Relaxed structures from a DFT study of B substituting for Si at the (131) twin boundary in C54 TiSi2

They can include metastable forms and reference structures, such as a clean host or a free molecule. Learned potentials proposed many of the starting structures, and made any amorphous part.

A slab (BSi95Ti48), relaxed in r2SCAN with the first 24 atoms held:
144
Lattice="6.2638 7.4844 0 -3.5063 7.4844 0 0 0 38.73" pbc="T T F"
Si 1.315 4.378 17.936
Si 2.694 11.862 17.936
Ti 0.093 6.913 18.009
Ti 4.978 6.913 18.009
Si -1.007 9.375 18.069
Si 3.877 9.375 18.069
Si -2.359 6.437 18.291
Si 2.526 6.437 18.291
Si 0.026 1.689 18.4
Si 1.405 9.173 18.4
Ti -1.11 4.064 18.481
Ti 0.269 11.548 18.481
Ti 1.395 2.971 20.236
Si 0.334 5.364 20.227
Ti 2.774 10.455 20.236
Si 1.713 12.848 20.227
Si -0.907 8.068 20.274
Si 3.978 8.069 20.274
Si 0.205 0.783 20.758
Ti -2.143 5.876 20.789
Ti 2.742 5.876 20.789
Si 1.584 8.267 20.758
Si -1.062 3.403 20.951
Si 0.317 10.887 20.951
Si 1.095 1.935 6.496
Ti -0.031 4.475 6.54
Si -1.265 6.988 6.534
Si 3.62 6.988 6.534
Si 2.474 9.419 6.496
Ti 1.347 11.959 6.54
Si 1.175 6.69 7.027
Si 2.554 14.175 7.027
Si 2.397 4.01 7.106
Ti 0.056 9.14 7.097
Ti 4.941 9.14 7.097
Si 3.775 11.495 7.106
Si -1.221 5.548 8.696
Si 3.664 5.548 8.695
Si -0.025 2.967 8.814
Ti -2.407 7.975 8.791
Ti 2.478 7.975 8.791
Si 1.354 10.452 8.814
Ti 1.218 5.129 9.306
Si -1.106 10.134 9.294
Si 3.779 10.134 9.294
Ti 2.596 12.614 9.306
Si 0.04 7.597 9.37
Si 4.925 7.597 9.37
Si -0.061 1.494 11.052
Ti -1.226 3.973 11.074
Si -2.402 6.453 11.096
Si 2.483 6.453 11.096
Si 1.318 8.979 11.052
Ti 0.153 11.457 11.074
Si 0.043 6.114 11.611
Si 4.928 6.114 11.611
Ti -1.12 8.591 11.649
Ti 3.765 8.591 11.649
Si 1.217 3.588 11.654
Si 2.595 11.072 11.654
Si 2.491 4.987 13.309
Si 3.87 12.472 13.309
Ti 1.315 7.462 13.361
Ti 6.2 7.462 13.362
Si 0.151 9.935 13.395
Si 5.036 9.935 13.395
Si 1.217 2.11 13.899
Ti 0.052 4.591 13.93
Si 2.596 9.594 13.899
Ti 1.43 12.075 13.931
Si -1.126 7.067 13.967
Si 3.759 7.067 13.967
Ti 2.491 3.461 15.626
Si 0.143 8.467 15.632
Si 5.028 8.467 15.632
Ti 3.87 10.945 15.626
Si 1.339 5.949 15.658
Si 2.718 13.433 15.658
Si 0.044 3.075 16.224
Si -1.094 5.59 16.16
Si 3.791 5.59 16.16
Si 1.423 10.56 16.224
Ti -2.293 8.087 16.255
Ti 2.592 8.087 16.256
Ti 0.247 6.984 22.456
Ti 5.132 6.983 22.454
Si -0.929 9.441 22.498
Si 3.956 9.441 22.498
Si 1.447 4.512 22.565
Si 2.826 11.995 22.564
Ti 0.142 2.382 23.062
Si -1.003 4.839 23.061
Si 3.884 4.84 23.06
Si -2.202 7.375 23.123
Si 2.684 7.375 23.126
Ti 1.521 9.865 23.058
Ti 2.595 3.521 24.816
Si 1.421 5.99 24.793
Si 0.264 8.528 24.837
Si 5.15 8.528 24.845
Ti 3.975 11.008 24.826
Si 2.8 13.481 24.795
Si -2.183 8.865 25.342
Si 2.702 8.862 25.338
Si 0.154 3.909 25.415
Ti -1.021 6.388 25.378
Ti 3.862 6.391 25.378
Si 1.531 11.392 25.401
Si 0.262 10.002 27.048
Si -1.111 2.501 27.066
Si -2.288 5.039 27.123
Si 2.589 5.054 27.128
Ti -3.456 7.518 27.088
Ti 1.424 7.523 27.087
Si 0.149 5.385 27.648
Si 1.527 12.87 27.626
Ti 1.331 2.912 27.676
Si -1.017 7.912 27.681
Si 3.865 7.905 27.706
Ti 2.713 10.387 27.659
Ti -1.102 4.041 29.443
Si -2.28 6.534 29.39
Si 2.576 6.512 29.432
Si 1.447 9.05 29.405
Ti 0.274 11.547 29.4
Si 0.065 1.573 29.47
Si -0.994 9.394 29.842
Ti 5.038 6.892 29.914
Si 3.884 9.344 29.939
Si 1.334 4.467 30.037
Ti 0.141 6.931 29.953
Si 2.718 11.95 30.007
B 0.11 8.792 31.612
Si 1.457 10.448 31.625
Si 0.089 2.966 31.749
Si -1.195 5.543 31.697
Si 3.743 5.602 31.699
Ti 2.508 8.035 31.672
Ti -2.15 8.083 31.657
Ti 2.588 3.352 32.115
Si 5.047 8.319 32.207
Ti 3.888 10.855 32.175
Si 2.675 13.45 32.174
Si 0.231 7.124 32.705

A slab (BSi95Ti48), relaxed in r2SCAN with the first 24 atoms held:
144
Lattice="6.2638 7.4844 0 -3.5063 7.4844 0 0 0 38.73" pbc="T T F"
Si 1.315 4.378 17.936
Si 2.694 11.862 17.936
Ti 0.093 6.913 18.009
Ti 4.978 6.913 18.009
Si -1.007 9.375 18.069
Si 3.877 9.375 18.069
Si -2.359 6.437 18.291
Si 2.526 6.437 18.291
Si 0.026 1.689 18.4
Si 1.405 9.173 18.4
Ti -1.11 4.064 18.481
Ti 0.269 11.548 18.481
Ti 1.395 2.971 20.236
Si 0.334 5.364 20.227
Ti 2.774 10.455 20.236
Si 1.713 12.848 20.227
Si -0.907 8.068 20.274
Si 3.978 8.069 20.274
Si 0.205 0.783 20.758
Ti -2.143 5.876 20.789
Ti 2.742 5.876 20.789
Si 1.584 8.267 20.758
Si -1.062 3.403 20.951
Si 0.317 10.887 20.951
Si 1.092 1.935 6.496
Ti -0.034 4.475 6.54
Si -1.268 6.989 6.534
Si 3.617 6.989 6.534
Si 2.471 9.419 6.496
Ti 1.345 11.959 6.54
Si 1.172 6.691 7.027
Si 2.551 14.175 7.027
Si 2.394 4.011 7.106
Ti 0.053 9.141 7.097
Ti 4.938 9.141 7.097
Si 3.773 11.495 7.106
Si -1.223 5.548 8.696
Si 3.662 5.548 8.696
Si -0.027 2.967 8.814
Ti -2.409 7.975 8.791
Ti 2.476 7.975 8.792
Si 1.352 10.452 8.814
Ti 1.215 5.13 9.307
Si -1.108 10.134 9.294
Si 3.777 10.134 9.294
Ti 2.594 12.614 9.307
Si 0.037 7.597 9.37
Si 4.922 7.597 9.37
Si -0.063 1.495 11.052
Ti -1.227 3.973 11.074
Si -2.404 6.454 11.096
Si 2.481 6.454 11.096
Si 1.316 8.979 11.053
Ti 0.151 11.457 11.074
Si 0.042 6.115 11.612
Si 4.927 6.115 11.612
Ti -1.122 8.591 11.65
Ti 3.763 8.591 11.65
Si 1.215 3.588 11.654
Si 2.594 11.073 11.654
Si 2.49 4.987 13.309
Si 3.868 12.472 13.309
Ti 1.314 7.462 13.362
Ti 6.199 7.462 13.362
Si 0.149 9.935 13.395
Si 5.034 9.935 13.395
Si 1.216 2.11 13.899
Ti 0.05 4.591 13.931
Si 2.595 9.594 13.899
Ti 1.429 12.075 13.931
Si -1.128 7.067 13.967
Si 3.757 7.067 13.967
Ti 2.49 3.461 15.627
Si 0.142 8.467 15.632
Si 5.027 8.467 15.631
Ti 3.869 10.945 15.627
Si 1.339 5.949 15.658
Si 2.718 13.433 15.658
Si 0.044 3.076 16.224
Si -1.095 5.59 16.16
Si 3.79 5.59 16.16
Si 1.423 10.56 16.224
Ti -2.293 8.087 16.257
Ti 2.592 8.087 16.256
Ti 0.246 6.985 22.455
Ti 5.131 6.983 22.456
Si -0.931 9.444 22.497
Si 3.954 9.444 22.499
Si 1.443 4.513 22.563
Si 2.823 11.998 22.565
Ti 0.142 2.384 23.062
Si -1.004 4.841 23.06
Si 3.88 4.842 23.06
Si -2.201 7.376 23.12
Si 2.683 7.377 23.12
Ti 1.52 9.868 23.062
Ti 2.594 3.528 24.826
Si 1.42 5.995 24.784
Si 0.264 8.53 24.84
Si 5.149 8.531 24.843
Ti 3.971 11.01 24.825
Si 2.799 13.482 24.787
Si -2.182 8.866 25.337
Si 2.701 8.865 25.334
Si 0.152 3.909 25.403
Ti -1.024 6.396 25.376
Ti 3.862 6.395 25.375
Si 1.532 11.399 25.412
Si -1.109 2.515 27.072
Si 2.585 5.045 27.118
Si -2.299 5.065 27.123
Ti -3.453 7.524 27.087
Ti 1.429 7.519 27.075
Si 0.266 10.007 27.074
Si 0.139 5.39 27.613
Si 1.512 12.887 27.639
Ti 1.331 2.896 27.655
Si -1.019 7.917 27.691
Si 3.877 7.911 27.684
Ti 2.716 10.396 27.658
Si 2.595 6.525 29.325
Ti -1.1 4.055 29.405
Si -2.303 6.574 29.423
Si 1.468 9.034 29.386
Si 0.076 1.577 29.474
Ti 0.289 11.553 29.464
Si 1.341 4.481 29.935
Ti 0.162 6.915 29.929
Si -0.965 9.373 29.94
Si 3.93 9.38 29.897
Si 2.782 11.992 29.871
Ti 4.982 6.894 30.042
B 3.262 5.689 31.277
Ti 2.669 7.983 31.6
Si 1.447 10.139 31.643
Si 0.142 3.042 31.66
Si -1.086 5.611 31.684
Ti -2.256 8.075 31.688
Si 1.534 12.452 31.926
Ti 2.633 3.57 32.086
Si 1.347 5.904 32.147
Ti 3.889 10.948 32.115
Si 5.047 8.581 32.194
Si 0.153 8.227 32.35

A slab (BSi95Ti48), relaxed in r2SCAN with the first 24 atoms held:
144
Lattice="6.2638 7.4844 0 -3.5063 7.4844 0 0 0 38.73" pbc="T T F"
Si 1.315 4.378 17.936
Si 2.694 11.862 17.936
Ti 0.093 6.913 18.009
Ti 4.978 6.913 18.009
Si -1.007 9.375 18.069
Si 3.877 9.375 18.069
Si -2.359 6.437 18.291
Si 2.526 6.437 18.291
Si 0.026 1.689 18.4
Si 1.405 9.173 18.4
Ti -1.11 4.064 18.481
Ti 0.269 11.548 18.481
Ti 1.395 2.971 20.236
Si 0.334 5.364 20.227
Ti 2.774 10.455 20.236
Si 1.713 12.848 20.227
Si -0.907 8.068 20.274
Si 3.978 8.069 20.274
Si 0.205 0.783 20.758
Ti -2.143 5.876 20.789
Ti 2.742 5.876 20.789
Si 1.584 8.267 20.758
Si -1.062 3.403 20.951
Si 0.317 10.887 20.951
Si 1.092 1.936 6.496
Ti -0.034 4.476 6.539
Si -1.268 6.989 6.534
Si 3.617 6.989 6.534
Si 2.471 9.419 6.496
Ti 1.344 11.96 6.539
Si 1.172 6.692 7.026
Si 2.551 14.176 7.026
Si 2.394 4.011 7.105
Ti 0.052 9.141 7.097
Ti 4.937 9.141 7.096
Si 3.772 11.495 7.105
Si -1.224 5.549 8.695
Si 3.661 5.549 8.695
Si -0.027 2.968 8.813
Ti -2.41 7.976 8.791
Ti 2.475 7.976 8.791
Si 1.351 10.452 8.813
Ti 1.215 5.13 9.306
Si -1.109 10.135 9.293
Si 3.776 10.135 9.293
Ti 2.594 12.614 9.306
Si 0.037 7.598 9.37
Si 4.922 7.598 9.37
Si -0.064 1.495 11.052
Ti -1.228 3.973 11.074
Si -2.404 6.454 11.096
Si 2.481 6.454 11.096
Si 1.315 8.979 11.052
Ti 0.151 11.458 11.074
Si 0.041 6.115 11.611
Si 4.926 6.115 11.611
Ti -1.123 8.591 11.65
Ti 3.762 8.591 11.649
Si 1.214 3.589 11.654
Si 2.593 11.073 11.654
Si 2.489 4.987 13.309
Si 3.868 12.472 13.309
Ti 1.314 7.462 13.362
Ti 6.199 7.462 13.362
Si 0.149 9.935 13.395
Si 5.034 9.936 13.394
Si 1.215 2.11 13.899
Ti 0.05 4.591 13.931
Si 2.594 9.594 13.899
Ti 1.429 12.075 13.931
Si -1.128 7.067 13.966
Si 3.757 7.067 13.966
Ti 2.49 3.461 15.626
Si 0.142 8.467 15.631
Si 5.027 8.467 15.632
Ti 3.869 10.945 15.626
Si 1.339 5.949 15.658
Si 2.717 13.433 15.658
Si 0.043 3.076 16.224
Si -1.096 5.59 16.16
Si 3.789 5.591 16.16
Si 1.422 10.56 16.224
Ti -2.294 8.087 16.256
Ti 2.591 8.087 16.256
Ti 0.248 6.982 22.455
Ti 5.131 6.981 22.453
Si -0.929 9.442 22.498
Si 3.955 9.441 22.498
Si 1.446 4.512 22.566
Si 2.823 11.996 22.563
Ti 0.142 2.382 23.06
Si -1.003 4.839 23.055
Si 3.881 4.841 23.062
Si -2.202 7.372 23.117
Si 2.685 7.374 23.124
Ti 1.521 9.867 23.062
Ti 2.595 3.526 24.827
Si 1.423 5.996 24.799
Si 0.267 8.524 24.836
Si 5.15 8.527 24.838
Ti 3.972 11.011 24.82
Si 2.798 13.48 24.788
Si -2.181 8.857 25.323
Si 2.706 8.865 25.342
Si 0.151 3.916 25.4
Ti -1.024 6.391 25.372
Ti 3.864 6.394 25.385
Si 1.534 11.403 25.409
Si -1.125 2.508 27.051
Si -2.286 5.047 27.128
Si 2.593 5.05 27.139
Ti -3.452 7.519 27.081
Ti 1.432 7.525 27.095
Si 0.27 10.003 27.052
Ti 1.322 2.901 27.625
Si 0.153 5.389 27.648
Si 1.526 12.864 27.648
Si -1.007 7.907 27.666
Si 3.874 7.913 27.696
Ti 2.71 10.397 27.668
Si -0.004 1.579 29.403
Ti -1.108 4.042 29.419
Si -2.272 6.529 29.357
Si 2.602 6.523 29.391
Si 1.52 9.015 29.378
Ti 0.279 11.526 29.459
Si -1.162 9.408 29.737
Ti 5.052 6.896 29.937
Ti 0.152 6.95 30.021
Si 3.88 9.389 29.96
Si 2.732 11.957 30.047
Si 1.319 4.508 30.069
B 0.284 9.106 31.101
Si 0.096 2.907 31.631
Ti -2.187 8.078 31.59
Si -1.144 5.565 31.666
Si 3.793 5.636 31.733
Ti 2.536 8.116 31.655
Si 1.522 10.606 31.794
Ti 2.564 3.44 32.092
Si 1.367 5.858 32.217
Si 5.039 8.344 32.206
Ti 3.957 10.879 32.217
Si 2.713 13.464 32.232

A slab (BSi95Ti48), relaxed in r2SCAN with the first 24 atoms held:
144
Lattice="6.2638 7.4844 0 -3.5063 7.4844 0 0 0 38.73" pbc="T T F"
Si 1.315 4.378 17.936
Si 2.694 11.862 17.936
Ti 0.093 6.913 18.009
Ti 4.978 6.913 18.009
Si -1.007 9.375 18.069
Si 3.877 9.375 18.069
Si -2.359 6.437 18.291
Si 2.526 6.437 18.291
Si 0.026 1.689 18.4
Si 1.405 9.173 18.4
Ti -1.11 4.064 18.481
Ti 0.269 11.548 18.481
Ti 1.395 2.971 20.236
Si 0.334 5.364 20.227
Ti 2.774 10.455 20.236
Si 1.713 12.848 20.227
Si -0.907 8.068 20.274
Si 3.978 8.069 20.274
Si 0.205 0.783 20.758
Ti -2.143 5.876 20.789
Ti 2.742 5.876 20.789
Si 1.584 8.267 20.758
Si -1.062 3.403 20.951
Si 0.317 10.887 20.951
Si 1.092 1.936 6.496
Ti -0.035 4.476 6.539
Si -1.268 6.989 6.534
Si 3.617 6.989 6.534
Si 2.471 9.42 6.496
Ti 1.344 11.96 6.539
Si 1.172 6.691 7.026
Si 2.55 14.176 7.026
Si 2.393 4.011 7.105
Ti 0.052 9.141 7.096
Ti 4.937 9.141 7.096
Si 3.772 11.496 7.105
Si -1.224 5.549 8.695
Si 3.661 5.549 8.695
Si -0.028 2.968 8.813
Ti -2.41 7.976 8.791
Ti 2.475 7.976 8.791
Si 1.351 10.452 8.813
Ti 1.215 5.13 9.306
Si -1.109 10.135 9.293
Si 3.776 10.135 9.293
Ti 2.593 12.614 9.306
Si 0.037 7.598 9.37
Si 4.922 7.598 9.37
Si -0.064 1.495 11.052
Ti -1.228 3.973 11.074
Si -2.404 6.454 11.096
Si 2.481 6.454 11.096
Si 1.315 8.979 11.052
Ti 0.151 11.458 11.074
Si 0.041 6.115 11.611
Si 4.926 6.115 11.611
Ti -1.123 8.591 11.649
Ti 3.762 8.591 11.649
Si 1.214 3.589 11.654
Si 2.593 11.073 11.653
Si 2.489 4.987 13.309
Si 3.868 12.472 13.308
Ti 1.314 7.462 13.361
Ti 6.199 7.462 13.361
Si 0.149 9.936 13.394
Si 5.034 9.936 13.394
Si 1.216 2.11 13.899
Ti 0.05 4.591 13.93
Si 2.594 9.594 13.899
Ti 1.429 12.076 13.931
Si -1.128 7.067 13.966
Si 3.757 7.067 13.966
Ti 2.49 3.461 15.627
Si 0.142 8.467 15.632
Si 5.027 8.467 15.631
Ti 3.869 10.945 15.626
Si 1.338 5.949 15.658
Si 2.717 13.433 15.658
Si 0.044 3.076 16.224
Si -1.095 5.59 16.16
Si 3.79 5.591 16.16
Si 1.422 10.56 16.224
Ti -2.294 8.087 16.256
Ti 2.591 8.087 16.256
Ti 0.247 6.984 22.456
Ti 5.134 6.985 22.456
Si -0.929 9.442 22.499
Si 3.954 9.442 22.498
Si 1.448 4.513 22.568
Si 2.826 11.996 22.565
Ti 0.141 2.382 23.057
Si -1.002 4.839 23.061
Si 3.885 4.843 23.058
Si -2.201 7.376 23.124
Si 2.684 7.377 23.126
Ti 1.52 9.867 23.062
Ti 2.597 3.523 24.811
Si 1.423 5.989 24.792
Si 0.263 8.53 24.842
Si 5.151 8.531 24.845
Ti 3.975 11.007 24.823
Si 2.799 13.48 24.795
Si -2.183 8.868 25.342
Si 2.705 8.863 25.341
Si 0.156 3.902 25.412
Ti -1.022 6.391 25.374
Ti 3.864 6.392 25.377
Si 1.531 11.393 25.404
Si -1.111 2.514 27.078
Si -2.291 5.045 27.118
Si 2.596 5.05 27.129
Ti -3.457 7.523 27.089
Ti 1.428 7.527 27.092
Si 0.266 10.009 27.064
Si 0.148 5.374 27.613
Si 1.532 12.872 27.623
Ti 1.335 2.91 27.678
Si -1.02 7.933 27.664
Si 3.869 7.917 27.704
Ti 2.711 10.391 27.664
Ti -1.104 4.066 29.439
Si 2.602 6.512 29.409
Si -2.273 6.551 29.402
Si 1.435 9.066 29.436
Ti 0.28 11.548 29.412
Si 0.074 1.589 29.462
Ti 0.17 6.892 29.875
Ti 5.052 6.912 29.898
Si -0.989 9.405 29.915
Si 3.882 9.359 29.947
Si 1.344 4.444 29.984
Si 2.724 11.966 29.99
Si 1.447 10.465 31.592
Si 0.078 2.998 31.689
Si -1.08 5.578 31.709
Si 3.784 5.685 31.717
Ti 2.421 8.012 31.675
Ti -2.129 8.111 31.745
B 0.049 7.193 32.065
Si 2.697 13.465 32.114
Ti 2.524 3.508 32.194
Si 4.983 8.353 32.186
Ti 3.904 10.932 32.185
Si 0.129 8.888 32.959
